Relaxed structures from a DFT study of Ni on Al's site in YAl3N4 (Cm)

They can include metastable forms and reference structures, such as a clean host or a free molecule. Learned potentials proposed many of the starting structures, and made any amorphous part.

A periodic cell (Al26N36NiY9, charge -2, atomic moments summing to 0.9 μB), relaxed in r2SCAN:
72
Lattice="0 -9.8123 0 9.1326 0 5.0285 -8.6343 -4.9061 5.0669" pbc="T T T"
N 0.127 -8.196 1.275
N 0.158 -4.884 1.319
N 0.118 -1.579 1.257
Al 1.832 -8.191 2.034
Al 1.827 -1.585 2.016
Al 1.857 -4.888 2.069
Al -1.333 -8.16 2.424
Al -1.317 -4.886 2.441
Al -1.326 -1.609 2.428
Al 4.532 -0.026 2.498
N -1.222 -9.782 3.428
N -1.183 -6.517 3.408
N 4.687 -4.934 3.437
N -1.189 -3.247 3.41
N 4.642 -8.159 3.453
N 4.608 -1.692 3.495
N 1.274 -1.565 3.836
N 1.287 -8.166 3.88
N 1.321 -4.87 3.927
N -4.552 -13.075 4.029
N -4.633 -9.798 3.973
N -4.601 -6.533 3.993
N 7.17 -3.305 3.966
N 7.004 -9.832 4.107
Al 0.394 -9.778 4.425
Al 0.428 -6.526 4.435
Al 0.431 -3.203 4.436
Al -5.49 -11.455 4.487
Al -5.509 -8.158 4.486
Al 6.268 -8.177 4.464
Al -5.495 -4.89 4.497
Al 6.314 -4.934 4.456
Al 6.249 -1.667 4.491
Y -2.708 -9.856 5.048
Y 3.096 -11.466 5.085
Y 3.155 -8.159 5.056
Y -2.653 -6.562 5.087
Y 3.223 -4.889 5.071
Y -2.582 -3.355 5.149
N 0.331 -12.764 6.332
N -2.558 -11.471 6.423
N 3.358 -9.803 6.383
N -2.61 -8.233 6.411
N 0.23 -6.723 6.375
N 3.394 -6.531 6.394
N 3.428 -3.273 6.422
N -5.825 -11.439 6.504
N 0.102 -9.768 6.512
N -5.831 -8.164 6.506
N 6.012 -8.155 6.537
N -2.683 -4.987 6.459
N -5.83 -4.891 6.512
N 6.049 -4.91 6.508
N 6.021 -1.644 6.558
Al -0.804 -11.437 7.1
Al 5.066 -9.809 7.128
Al -0.881 -8.153 7.136
Al 5.082 -6.532 7.157
Al 5.106 -3.265 7.179
Ni -0.99 -5.488 7.326
Al 1.867 -3.239 7.442
Al -4.064 -11.463 7.507
Al 1.875 -9.794 7.499
Al -4.082 -8.191 7.525
Al 1.873 -6.524 7.465
N 2.035 -11.431 8.492
N 2.019 -8.158 8.482
N 2.048 -4.878 8.451
N -1.424 -11.466 9.003
Y 0.396 -4.883 9.936
Y 0.51 -11.429 10.076
Y 0.485 -8.159 10.065

A periodic cell (Al26N36NiY9, atomic moments summing to 2.6 μB), relaxed in r2SCAN:
72
Lattice="0 -9.8123 0 9.1326 0 5.0285 -8.6343 -4.9061 5.0669" pbc="T T T"
N 0.15 -8.196 1.326
N 0.152 -4.908 1.346
N 0.15 -1.622 1.325
Al 1.855 -8.187 2.073
Al 1.857 -4.907 2.085
Al 1.855 -1.628 2.072
Al -1.327 -8.183 2.446
Al -1.334 -4.908 2.447
Al -1.326 -1.632 2.446
N -1.21 -9.814 3.438
N 4.69 -8.161 3.438
N -1.208 -6.545 3.435
N 4.713 -4.907 3.422
N -1.208 -3.272 3.435
N 4.69 -1.65 3.439
N 1.289 -8.185 3.935
N 1.288 -1.629 3.933
N -4.629 -9.813 3.968
N 7.141 -9.813 3.998
N -4.611 -6.542 3.982
N 1.299 -4.907 3.955
N -4.612 -3.273 3.983
Al 0.413 -3.266 4.45
Al -5.511 -11.45 4.485
Al 0.402 -9.813 4.459
Al -5.511 -8.176 4.486
Al 6.303 -8.158 4.465
Al 0.414 -6.55 4.451
Al -5.515 -4.908 4.484
Al 6.326 -4.908 4.451
Al 6.302 -1.656 4.465
Y -2.704 -9.81 5.049
Y 3.228 -4.911 5.048
Y -8.621 -11.452 5.067
Y -8.622 -8.176 5.065
Y 3.199 -8.174 5.052
Y -2.68 -6.524 5.068
Y -2.681 -3.285 5.068
Y 3.196 -1.645 5.052
N -2.567 -11.451 6.396
N 3.363 -9.816 6.386
N -2.567 -8.171 6.397
N 3.376 -6.541 6.395
N 3.376 -3.278 6.395
N -5.819 -11.448 6.521
N 0.109 -9.812 6.513
N -5.818 -8.179 6.521
N 6.03 -8.175 6.508
N 0.151 -6.612 6.475
N -5.797 -4.907 6.526
N -2.573 -4.905 6.457
N 6.038 -4.907 6.497
N 0.152 -3.199 6.473
N 6.031 -1.64 6.509
Al -0.856 -11.44 7.137
Al 5.068 -9.814 7.126
Al -0.857 -8.183 7.137
Al 5.078 -6.541 7.136
Ni -0.842 -4.906 7.139
Al 5.078 -3.274 7.137
Al -4.056 -11.445 7.504
Al 1.886 -9.813 7.5
Al -4.056 -8.18 7.505
Al 1.886 -6.547 7.491
Al 1.886 -3.268 7.492
Al -4.07 -4.906 7.555
N 2.011 -11.45 8.486
N 2.011 -8.178 8.486
N 2.011 -4.908 8.474
N -1.42 -11.447 9.007
N -1.422 -8.178 9.007
Y 0.475 -4.909 10.05

A periodic cell (Al26N36NiY9, charge +2, atomic moments summing to 0.8 μB), relaxed in r2SCAN:
72
Lattice="0 -9.8123 0 9.1326 0 5.0285 -8.6343 -4.9061 5.0669" pbc="T T T"
N 0.116 -8.248 1.244
N 0.114 -1.568 1.243
N 0.117 -4.907 1.388
Al 1.822 -8.184 2.02
Al 1.819 -1.627 2.02
Al 1.84 -4.906 2.084
Al -1.337 -8.186 2.433
Al -1.338 -1.627 2.433
Al -1.382 -4.908 2.463
Al 4.376 -9.813 2.66
N -1.228 -9.813 3.404
N 4.62 -8.126 3.421
N 4.713 -4.907 3.394
N 4.617 -1.686 3.423
N -1.292 -6.562 3.485
N -1.295 -3.256 3.484
N -4.618 -9.811 3.932
N 1.265 -8.189 3.863
N 1.26 -1.623 3.862
N 1.302 -4.905 3.956
N -4.512 -6.524 4.056
N -4.517 -3.287 4.055
Al 0.385 -9.812 4.403
Al 0.4 -6.566 4.383
Al 6.329 -4.907 4.439
Al 0.396 -3.249 4.381
Al -5.473 -11.454 4.482
Al -5.474 -8.168 4.483
Al 6.201 -8.035 4.481
Al -5.494 -4.908 4.504
Al 6.2 -1.779 4.483
Y -2.702 -9.808 5.002
Y -8.601 -11.428 5.064
Y -8.602 -8.198 5.063
Y 3.117 -8.13 5.083
Y 3.254 -4.909 5.069
Y 3.111 -1.689 5.084
Y -2.598 -6.388 5.277
Y -2.607 -3.419 5.273
N 3.361 -9.816 6.337
N 0.204 -12.933 6.4
N -2.571 -11.487 6.368
N -2.573 -8.133 6.37
N 0.204 -6.692 6.4
N 3.418 -6.525 6.444
N 3.417 -3.293 6.443
N -5.848 -11.44 6.489
N 0.118 -9.811 6.49
N -5.849 -8.184 6.489
N 6.039 -8.181 6.453
N -5.749 -4.907 6.53
N 6.046 -4.907 6.48
N 6.038 -1.636 6.455
Ni -0.377 -4.903 6.628
Al -0.833 -11.405 7.113
Al 5.063 -9.814 7.09
Al -0.834 -8.217 7.114
Al 5.125 -6.531 7.183
Al 5.124 -3.284 7.184
N -1.951 -4.92 7.441
Al -4.113 -11.418 7.46
Al 1.917 -9.812 7.502
Al -4.113 -8.206 7.461
Al 1.936 -6.555 7.531
Al 1.939 -3.26 7.535
N 2.039 -11.444 8.486
N 2.039 -8.181 8.485
N 1.998 -4.908 8.533
N -1.807 -4.908 8.812
N -1.412 -11.449 8.977
N -1.413 -8.176 8.978
Y 0.276 -4.907 9.917

A periodic cell (Al26N36NiY9, charge +2, atomic moments summing to 2.6 μB), relaxed in r2SCAN:
72
Lattice="0 -9.8123 0 9.1326 0 5.0285 -8.6343 -4.9061 5.0669" pbc="T T T"
N 0.123 -8.251 1.247
N 0.12 -1.565 1.248
N 0.123 -4.908 1.39
Al 1.833 -8.194 2.018
Al 1.831 -1.619 2.018
Al 1.846 -4.906 2.084
Al -1.323 -8.183 2.44
Al -1.324 -1.629 2.442
Al -1.372 -4.908 2.468
Al 4.401 -9.811 2.646
N -1.226 -9.812 3.412
N 4.721 -4.906 3.398
N 4.606 -8.118 3.451
N -1.28 -6.556 3.498
N -1.281 -3.262 3.499
N 4.606 -1.693 3.45
N -4.603 -9.812 3.936
N 1.265 -8.191 3.861
N 1.262 -1.62 3.86
N -4.527 -6.525 4.046
N 1.303 -4.906 3.955
N -4.529 -3.286 4.045
Al 0.39 -9.812 4.407
Al 0.418 -6.567 4.393
Al 6.338 -4.907 4.438
Al 0.417 -3.247 4.392
Al -5.471 -11.451 4.484
Al -5.471 -8.173 4.484
Al 6.201 -8.021 4.455
Al -5.511 -4.907 4.507
Al 6.2 -1.792 4.455
Y -2.694 -9.813 5.017
Y 3.107 -11.495 5.091
Y -8.592 -11.434 5.07
Y -8.591 -8.196 5.07
Y 3.11 -8.134 5.092
Y 3.253 -4.908 5.067
Y -2.637 -6.41 5.255
Y -2.642 -3.398 5.255
N 0.237 -12.952 6.423
N -2.566 -11.489 6.379
N 3.374 -9.814 6.352
N 6.061 -8.184 6.44
N -2.566 -8.134 6.379
N 0.234 -6.677 6.423
N 3.425 -6.52 6.444
N 3.424 -3.296 6.445
N 6.062 -1.63 6.44
N -5.841 -11.442 6.494
N 0.124 -9.813 6.485
N -5.84 -8.183 6.494
N -5.739 -4.908 6.528
N 6.058 -4.906 6.48
Ni -0.457 -4.907 6.833
Al -0.821 -11.415 7.113
Al 5.081 -9.813 7.088
Al -0.821 -8.213 7.114
Al 5.13 -6.527 7.174
Al 5.129 -3.285 7.175
N -2.256 -4.909 7.26
Al -4.108 -11.422 7.473
Al 1.924 -9.813 7.508
Al -4.107 -8.203 7.472
Al 1.941 -6.556 7.53
Al 1.942 -3.259 7.534
N 2.045 -11.441 8.49
N 2.045 -8.184 8.489
N 1.97 -4.909 8.546
N -1.761 -4.904 8.62
N -1.401 -11.445 8.974
N -1.401 -8.179 8.976
Y 0.243 -4.907 9.934

A periodic cell (Al26N36NiY9, charge -1, atomic moments summing to 1.8 μB), relaxed in r2SCAN:
72
Lattice="0 -9.8123 0 9.1326 0 5.0285 -8.6343 -4.9061 5.0669" pbc="T T T"
Y -0.038 -9.801 0.044
Y -0.039 -6.582 0.034
N 0.398 -8.186 1.334
N 0.188 -1.671 1.313
N 0.184 -4.934 1.358
Al 2.1 -8.164 2.051
Al 1.898 -4.907 2.083
Al 1.898 -1.668 2.061
Al -1.298 -4.936 2.469
Al -1.279 -1.643 2.452
Al -0.432 -8.212 2.93
N 4.632 -8.172 3.327
N -1.103 -9.855 3.413
N 4.751 -4.887 3.417
N -1.192 -3.292 3.436
N 4.744 -1.639 3.42
N -1.067 -6.531 3.511
N -4.589 -9.802 3.946
N 1.272 -8.067 3.904
N -4.622 -6.538 3.925
N 1.391 -1.776 3.887
N 7.163 -6.565 3.963
N 1.348 -4.875 3.971
N -4.612 -3.267 3.989
N 7.202 -3.246 3.979
Al 6.222 -8.176 4.445
Al -5.488 -11.423 4.494
Al -5.482 -8.177 4.474
Al -5.506 -4.912 4.484
Al 6.337 -4.904 4.468
Al 0.432 -3.277 4.458
Al 6.326 -1.621 4.48
Al 0.493 -6.436 4.614
Ni 0.514 -9.964 4.709
Y -2.608 -9.79 4.981
Y -2.675 -6.536 4.992
Y 3.264 -4.859 5.037
Y 3.236 -1.653 5.03
Y -2.675 -13.067 5.065
Y -8.61 -8.213 5.053
Y 3.231 -8.2 5.079
N 5.636 -8.178 6.25
N -2.526 -11.405 6.373
N 3.262 -9.87 6.405
N -2.538 -8.156 6.365
N 3.263 -6.49 6.366
N -2.528 -4.921 6.37
N 3.37 -3.261 6.436
N -5.722 -11.398 6.506
N -5.77 -8.193 6.496
N -5.73 -4.951 6.502
N 6.036 -4.923 6.511
N 0.12 -3.253 6.538
N 6.04 -1.627 6.508
N 0.121 -6.518 6.582
N 0.082 -9.79 6.777
Al 5.018 -9.783 7.077
Al 5.007 -6.576 7.063
Al -0.864 -11.43 7.191
Al -0.869 -8.164 7.187
Al -0.854 -4.888 7.164
Al 5.086 -3.263 7.15
Al -4.004 -11.408 7.48
Al -4.011 -8.173 7.483
Al 1.868 -6.517 7.545
Al -4.009 -4.933 7.481
Al 1.89 -3.257 7.545
Al 1.849 -9.82 7.568
N 2.04 -8.159 8.51
N 1.983 -4.892 8.543
N 2.003 -11.45 8.565
N -1.456 -14.691 9.01

A periodic cell (Al26N36NiY9, charge -1, atomic moments summing to 1.8 μB), relaxed in r2SCAN:
72
Lattice="0 -9.8123 0 9.1326 0 5.0285 -8.6343 -4.9061 5.0669" pbc="T T T"
N 0.177 -8.178 1.27
N 0.166 -4.941 1.302
N 0.178 -1.705 1.271
Al 1.88 -8.181 2.028
Al 1.873 -4.94 2.042
Al 1.878 -1.699 2.034
Al -1.309 -8.198 2.38
Al -1.318 -4.94 2.413
Al -1.307 -1.681 2.383
N -1.233 -9.845 3.269
N 4.714 -8.215 3.397
N -1.204 -6.574 3.398
N 4.725 -4.941 3.401
N -1.204 -3.306 3.398
N 4.716 -1.668 3.396
N 1.352 -8.098 3.851
N -4.599 -6.566 3.937
N 1.296 -4.936 3.912
N -4.601 -3.314 3.934
N 1.351 -1.775 3.858
N -4.551 -9.847 3.961
Ni 0.464 -9.841 4.332
Al 6.317 -8.218 4.445
Al 0.421 -6.566 4.413
Al 6.324 -4.941 4.444
Al 0.418 -3.309 4.418
Al 6.32 -1.664 4.444
Al -5.465 -11.477 4.463
Al -5.464 -8.218 4.464
Al -5.495 -4.941 4.454
Y -2.584 -9.847 4.998
Y 3.198 -8.221 5.007
Y -2.682 -6.583 5.03
Y 3.213 -4.941 4.994
Y -2.681 -3.307 5.027
Y 3.202 -1.662 5.007
N 3.375 -6.575 6.343
N 3.377 -3.311 6.343
N -2.541 -11.479 6.37
N 3.377 -9.848 6.384
N -2.539 -8.22 6.373
N -2.548 -4.942 6.373
N -5.774 -11.466 6.474
N -5.775 -8.227 6.475
N 6.031 -8.202 6.46
N 0.124 -6.578 6.495
N -5.804 -4.942 6.481
N 6.04 -4.944 6.472
N 0.119 -3.303 6.5
N 6.036 -1.68 6.46
N 0.1 -9.846 6.784
Al 5.095 -9.848 7.105
Al 5.076 -6.579 7.091
Al -0.844 -4.943 7.123
Al 5.08 -3.304 7.088
Al -0.853 -11.471 7.16
Al -0.851 -8.22 7.16
Al -4.027 -11.477 7.474
Al 1.893 -9.848 7.504
Al -4.027 -8.218 7.474
Al 1.91 -6.579 7.473
Al -4.039 -4.942 7.476
Al 1.91 -3.303 7.469
N 2.071 -11.499 8.472
N 2.071 -8.198 8.473
N 2.027 -4.94 8.451
N -1.449 -11.5 9.018
N -1.447 -8.195 9.018
N -1.415 -4.94 8.992
Y 0.519 -11.465 10.021
Y 0.523 -8.227 10.022
Y 0.522 -4.942 10.065

A periodic cell (Al26N36NiY9, charge -2, atomic moments summing to 1 μB), relaxed in r2SCAN:
72
Lattice="0 -9.8123 0 9.1326 0 5.0285 -8.6343 -4.9061 5.0669" pbc="T T T"
Y -0.022 -9.81 0.079
N 0.168 -8.115 1.35
N 0.137 -4.9 1.303
N 0.167 -1.681 1.352
Al 1.875 -8.135 2.112
Al 1.842 -4.899 2.057
Al 1.863 -1.657 2.126
Al -1.426 -8.101 2.305
Al -1.423 -1.696 2.311
Al -1.33 -4.898 2.438
N -1.821 -9.803 2.854
N 4.714 -8.172 3.369
N -1.231 -6.548 3.417
N 4.73 -4.912 3.422
N -1.233 -3.251 3.421
N 4.706 -1.648 3.376
N 1.434 -8.008 3.939
N 1.225 -4.895 3.912
N -4.618 -6.523 3.956
N -4.622 -3.289 3.952
N 1.392 -1.756 3.96
N -4.478 -9.809 4.095
Al 6.312 -8.15 4.41
Al 0.41 -6.548 4.437
Al 0.406 -3.246 4.449
Al 6.306 -1.667 4.418
Al -5.434 -11.414 4.493
Al -5.44 -8.208 4.491
Al -5.527 -4.907 4.496
Al 6.332 -4.909 4.456
Ni 0.841 -9.719 4.763
Y -2.35 -9.823 4.975
Y -2.702 -6.558 5.047
Y 3.153 -4.909 4.963
Y -2.709 -3.276 5.045
Y 3.279 -11.411 5.097
Y 3.322 -8.213 5.112
N 5.96 -8.023 6.341
N 5.971 -1.788 6.348
N -2.528 -11.439 6.37
N -2.531 -8.206 6.373
N 3.33 -6.483 6.375
N -2.551 -4.919 6.389
N 3.327 -3.327 6.365
N -5.796 -11.428 6.506
N 3.548 -9.82 6.517
N -5.797 -8.193 6.511
N 0.111 -6.541 6.532
N -5.826 -4.901 6.519
N 6.038 -4.904 6.49
N 0.107 -3.279 6.538
N 0.128 -9.825 6.745
Al 5.039 -6.49 7.089
Al 5.036 -3.312 7.084
Al -0.833 -11.447 7.162
Al 5.351 -9.813 7.217
Al -0.838 -8.19 7.164
Al -0.852 -4.912 7.154
Al -4.03 -11.428 7.463
Al 1.967 -9.818 7.504
Al -4.033 -8.203 7.467
Al 1.887 -6.529 7.506
Al -4.056 -4.91 7.484
Al 1.889 -3.284 7.507
N 2.09 -11.462 8.492
N 2.081 -8.171 8.486
N 1.97 -4.907 8.532
N -1.41 -11.449 9.004
N -1.41 -8.182 9.006
N -1.427 -4.91 9.017
Y 0.546 -11.435 10.039
Y 0.546 -8.169 10.046

A periodic cell (Al26N36NiY9, charge -2, atomic moments summing to 1 μB), relaxed in r2SCAN:
72
Lattice="0 -9.8123 0 9.1326 0 5.0285 -8.6343 -4.9061 5.0669" pbc="T T T"
Y -0.023 -9.812 0.058
N 0.152 -8.106 1.316
N 0.127 -4.907 1.311
N 0.154 -1.705 1.314
Al 1.871 -8.131 2.066
Al 1.835 -4.905 2.058
Al 1.871 -1.678 2.066
Al -1.427 -8.108 2.305
Al -1.425 -1.705 2.304
Al -1.349 -4.906 2.437
N -1.752 -9.812 2.893
N 4.672 -8.178 3.398
N -1.245 -6.551 3.424
N 4.708 -4.907 3.432
N -1.244 -3.261 3.423
N 4.673 -1.637 3.397
N 1.392 -7.982 3.898
N 1.211 -4.902 3.925
N 1.387 -1.819 3.897
Ni 0.949 -9.806 4.011
N 7.182 -9.813 3.97
N 7.153 -6.567 3.983
N -4.612 -6.523 3.955
N -4.612 -3.288 3.954
N 7.154 -3.246 3.983
N -4.482 -9.812 4.091
Al -5.437 -11.423 4.508
Al -5.437 -8.202 4.508
Al 6.27 -8.165 4.451
Al 0.381 -6.539 4.46
Al -5.521 -4.906 4.48
Al 6.301 -4.907 4.478
Al 0.381 -3.268 4.46
Al 6.271 -1.649 4.45
Y -2.37 -9.815 4.991
Y 3.143 -4.909 4.978
Y -2.707 -13.081 5.061
Y 3.237 -11.405 5.104
Y 3.238 -8.223 5.108
Y -2.706 -6.548 5.063
N -2.545 -11.43 6.39
N -2.545 -8.201 6.39
N 5.941 -8.057 6.383
N 3.318 -6.497 6.375
N -2.567 -4.908 6.41
N 3.318 -3.318 6.372
N 5.943 -1.754 6.383
N -5.792 -11.428 6.505
N 3.481 -9.816 6.519
N -5.792 -8.197 6.506
N -5.815 -4.906 6.468
N 6.013 -4.906 6.498
N 0.094 -6.544 6.555
N 0.094 -3.269 6.556
N 0.095 -9.814 7.033
Al 5.027 -6.507 7.099
Al 5.027 -3.304 7.097
Al -0.869 -11.424 7.22
Al 5.308 -9.812 7.23
Al -0.869 -8.203 7.22
Al -0.871 -4.907 7.174
Al -4.044 -11.429 7.488
Al -4.044 -8.199 7.487
Al 1.884 -6.535 7.522
Al -4.081 -4.908 7.494
Al 1.884 -3.28 7.521
Al 1.926 -9.815 7.567
N 2.106 -11.478 8.52
N 2.105 -8.151 8.52
N 1.973 -4.907 8.523
Y 0.51 -11.42 10.009
Y 0.51 -8.204 10.01

A periodic cell (Al26N36NiY9, charge -3), relaxed in r2SCAN:
72
Lattice="0 -9.8123 0 9.1326 0 5.0285 -8.6343 -4.9061 5.0669" pbc="T T T"
Y -0.153 -9.838 0.108
N 0.154 -8.121 1.306
N 0.13 -4.889 1.319
N 0.393 -1.664 1.296
Al 1.863 -8.154 2.069
Al 1.838 -4.918 2.067
Al 2.074 -1.692 2.059
Al -1.396 -8.156 2.345
Al -1.336 -4.88 2.453
Al -0.459 -11.372 2.904
N -1.634 -9.92 2.864
N 4.552 -1.618 3.302
N 4.668 -8.135 3.397
N -1.259 -6.549 3.41
N 4.712 -4.908 3.411
N -1.119 -3.285 3.492
N 1.278 -1.862 3.82
N 7.093 -9.805 3.942
N 1.403 -8.034 3.867
N -4.67 -3.272 3.902
N 7.118 -3.219 3.942
N -4.494 -9.811 4.03
N -4.645 -6.519 3.975
N 7.159 -6.547 3.972
N 1.257 -4.984 3.951
Al 6.148 -1.636 4.411
Al -5.469 -11.404 4.47
Al -5.469 -8.217 4.491
Al 6.247 -8.146 4.455
Al 0.376 -6.62 4.471
Al -5.564 -4.888 4.494
Al 6.295 -4.884 4.456
Al 0.455 -3.384 4.564
Y -2.375 -9.775 4.946
Y -2.733 -13.037 4.963
Y 3.176 -4.952 4.987
Y 9.068 -3.234 5.017
Y 3.161 -11.371 5.11
Ni 0.573 -9.227 5.144
Y 3.216 -8.189 5.109
Y -2.722 -6.518 5.06
N 5.571 -1.7 6.18
N -2.57 -11.421 6.341
N 3.188 -3.337 6.337
N -2.576 -8.172 6.37
N 5.957 -8.079 6.41
N 3.299 -6.498 6.433
N -2.583 -4.837 6.361
N -5.811 -11.431 6.483
N 3.396 -9.763 6.511
N -5.749 -8.254 6.486
N -5.772 -4.865 6.487
N 5.988 -4.877 6.498
N 0.064 -6.473 6.602
N 0.073 -3.268 6.583
N 0.027 -9.825 6.918
Al 4.94 -3.246 7.024
Al 5.252 -9.884 7.147
Al 5.022 -6.514 7.122
Al -0.908 -11.445 7.19
Al -0.885 -8.153 7.156
Al -0.913 -4.875 7.177
Al -4.071 -14.661 7.47
Al -4.058 -11.421 7.451
Al 1.869 -9.769 7.539
Al -4.052 -8.21 7.46
Al 1.826 -3.281 7.547
Al 1.837 -6.514 7.557
N 2.051 -11.445 8.505
N 2.019 -8.149 8.564
N 1.907 -4.888 8.588
Y 0.505 -11.42 10.039

A periodic cell (Al26N36NiY9, charge -3), relaxed in r2SCAN:
72
Lattice="0 -9.8123 0 9.1326 0 5.0285 -8.6343 -4.9061 5.0669" pbc="T T T"
Y -0.017 -9.813 0.1
N 0.129 -4.91 1.309
N 0.17 -8.11 1.351
N 0.169 -1.696 1.355
Al 1.884 -8.09 2.118
Al 1.828 -4.895 2.076
Al 1.879 -1.653 2.125
Al -3.771 -9.822 2.222
Al -1.412 -8.112 2.325
Al -1.422 -1.709 2.323
Al -1.328 -4.907 2.458
N -1.81 -9.818 2.863
N 4.698 -8.189 3.413
N -1.24 -6.552 3.441
N -1.245 -3.254 3.433
N 4.708 -1.661 3.395
N 4.706 -4.919 3.455
N 1.542 -7.788 3.883
N 1.179 -4.834 3.931
N 1.469 -1.789 3.926
N 7.189 -6.572 3.977
N -4.612 -6.543 3.975
N -4.6 -3.314 3.98
N 7.193 -3.282 3.986
N 7.192 -0.027 3.998
N -4.441 -9.826 4.117
Al 0.411 -6.51 4.437
Al -5.411 -11.426 4.517
Al -5.421 -8.238 4.515
Al 6.286 -8.171 4.463
Al -5.517 -4.925 4.518
Al 6.311 -4.929 4.49
Al 0.397 -3.194 4.48
Al 6.294 -1.679 4.459
Y -2.274 -9.852 5.006
Y 3.101 -4.985 4.972
Y 3.222 -8.28 5.105
Y -2.705 -6.576 5.074
Y -2.692 -3.286 5.08
Y 3.317 -11.468 5.159
Ni 0.697 -10.449 5.243
N -2.558 -11.456 6.409
N -2.541 -8.228 6.395
N 5.976 -8.043 6.385
N 3.333 -6.552 6.389
N -2.56 -4.937 6.422
N 3.325 -3.412 6.397
N 5.956 -1.814 6.38
N -5.783 -11.407 6.49
N -5.796 -8.193 6.519
N -5.816 -4.897 6.524
N 6.036 -4.931 6.518
N 3.563 -9.858 6.555
N 0.099 -6.561 6.582
N 0.09 -3.345 6.631
N 0.076 -9.811 6.946
Al 5.035 -6.53 7.103
Al 5.036 -3.354 7.116
Al -0.855 -11.482 7.192
Al -0.865 -8.19 7.217
Al -0.866 -4.946 7.203
Al -4.055 -11.442 7.494
Al 1.969 -9.877 7.524
Al -4.044 -8.217 7.49
Al 1.9 -6.573 7.534
Al -4.067 -4.921 7.517
Al 1.883 -3.323 7.537
N 2.116 -11.51 8.529
N 2.11 -8.211 8.518
N 1.983 -4.954 8.563
Y 0.534 -11.442 10.031
Y 0.542 -8.185 10.042

A periodic cell (Al26N36NiY9, charge -3), relaxed in r2SCAN:
72
Lattice="0 -9.8123 0 9.1326 0 5.0285 -8.6343 -4.9061 5.0669" pbc="T T T"
Y -0.11 -9.769 0.112
N 0.429 -8.131 1.302
N 0.165 -4.912 1.33
N 0.195 -1.674 1.318
Al 2.11 -8.104 2.07
Al 1.874 -4.879 2.076
Al 1.905 -1.641 2.081
Al -1.359 -1.631 2.354
Al -1.301 -4.918 2.466
N -1.597 -9.68 2.875
Al -0.419 -8.229 2.912
N 4.594 -8.176 3.317
N 4.75 -4.889 3.42
N -1.221 -3.243 3.416
N 4.713 -1.659 3.404
N -1.089 -6.511 3.508
N 1.319 -7.93 3.829
N -4.629 -6.522 3.911
N 1.447 -1.76 3.88
N -4.455 -9.795 4.041
N 7.13 -9.805 3.951
N 7.156 -6.58 3.953
N 1.293 -4.812 3.961
N -4.605 -3.279 3.987
N 7.202 -3.252 3.98
Al 6.189 -8.163 4.427
Al -5.426 -11.392 4.502
Al -5.429 -8.203 4.48
Al -5.527 -4.91 4.504
Al 6.335 -4.915 4.465
Al 0.415 -3.175 4.477
Al 6.29 -1.653 4.464
Al 0.489 -6.413 4.574
Y -2.335 -9.826 4.956
Y -2.693 -6.58 4.976
Y 9.107 -6.562 5.022
Y 3.213 -4.848 4.996
Y 3.268 -11.425 5.12
Y 3.195 -8.249 5.121
Y -2.681 -3.275 5.068
Ni 0.617 -10.396 5.162
N 5.615 -8.1 6.195
N 3.229 -6.468 6.343
N -2.537 -11.439 6.377
N -2.531 -8.189 6.354
N -2.545 -4.96 6.368
N 3.338 -3.307 6.445
N 5.997 -1.723 6.419
N -5.713 -11.356 6.498
N 3.44 -9.851 6.527
N -5.773 -8.179 6.493
N -5.732 -4.93 6.497
N 6.027 -4.92 6.507
N 0.114 -6.53 6.594
N 0.101 -3.327 6.615
N 0.066 -9.784 6.921
Al 4.981 -6.554 7.033
Al 5.061 -3.287 7.134
Al -0.846 -11.458 7.166
Al 5.296 -9.727 7.16
Al -0.868 -8.165 7.2
Al -0.875 -4.924 7.186
Al -4.013 -11.4 7.469
Al 1.908 -9.844 7.548
Al -4.02 -8.187 7.462
Al -4.031 -4.944 7.48
Al 1.868 -6.519 7.555
Al 1.874 -3.284 7.566
N 2.09 -8.169 8.516
N 2.063 -11.463 8.573
N 1.948 -4.912 8.593
Y 0.547 -8.192 10.052

A periodic cell (Al26N36NiY9, charge -3), relaxed in r2SCAN:
72
Lattice="0 -9.8123 0 9.1326 0 5.0285 -8.6343 -4.9061 5.0669" pbc="T T T"
Y -0.016 -9.835 0.065
N 0.171 -8.133 1.319
N 0.136 -4.925 1.279
N 0.171 -1.722 1.316
Al 1.836 -4.939 2.044
Al 1.881 -8.174 2.089
Al 1.883 -1.739 2.084
Al -1.416 -8.121 2.292
Al -1.411 -1.716 2.291
Al -1.324 -4.927 2.425
N -1.805 -9.823 2.83
N 4.709 -8.174 3.365
N -1.239 -6.577 3.403
N 4.712 -4.915 3.425
N -1.237 -3.279 3.402
N 4.699 -1.641 3.377
N 1.47 -8.037 3.89
N -4.596 -6.517 3.948
N 1.184 -4.99 3.898
N -4.607 -3.29 3.945
N 1.53 -2.027 3.852
N 7.193 -9.807 3.965
N -4.442 -9.815 4.087
Al 6.295 -8.156 4.427
Al 0.412 -3.319 4.402
Al 6.287 -1.663 4.427
Al -5.418 -11.408 4.481
Al -5.412 -8.216 4.488
Al 0.402 -6.634 4.452
Al -5.515 -4.908 4.486
Al 6.318 -4.905 4.458
Y 3.105 -4.864 4.941
Y -2.697 -13.068 5.038
Y -2.274 -9.789 4.971
Y -2.689 -6.553 5.049
Y 3.227 -11.377 5.073
Y 3.314 -8.18 5.128
Ni 0.703 -9.202 5.205
N 5.96 -8.023 6.349
N 5.975 -1.79 6.35
N -2.537 -11.421 6.362
N -2.554 -8.192 6.381
N 3.333 -6.431 6.366
N -2.558 -4.896 6.386
N 3.331 -3.293 6.358
N -5.787 -11.453 6.485
N 3.566 -9.794 6.522
N -5.779 -8.237 6.462
N -5.816 -4.935 6.491
N 6.041 -4.9 6.486
N 0.093 -6.487 6.597
N 0.102 -3.273 6.551
N 0.077 -9.836 6.917
Al 5.043 -6.481 7.084
Al 5.035 -3.304 7.071
Al -0.861 -11.458 7.186
Al 5.363 -9.823 7.22
Al -0.849 -8.165 7.161
Al -0.865 -4.887 7.17
Al -4.038 -11.43 7.46
Al 1.971 -9.771 7.49
Al -4.05 -8.205 7.465
Al 1.889 -6.513 7.501
Al -4.065 -4.91 7.479
Al 1.9 -3.263 7.506
N 2.113 -11.437 8.485
N 2.118 -8.138 8.497
N 1.986 -4.884 8.53
N -1.438 -11.46 9.023
N -1.443 -8.167 9.014
Y 0.547 -11.455 10.006
Y 0.537 -8.207 9.998
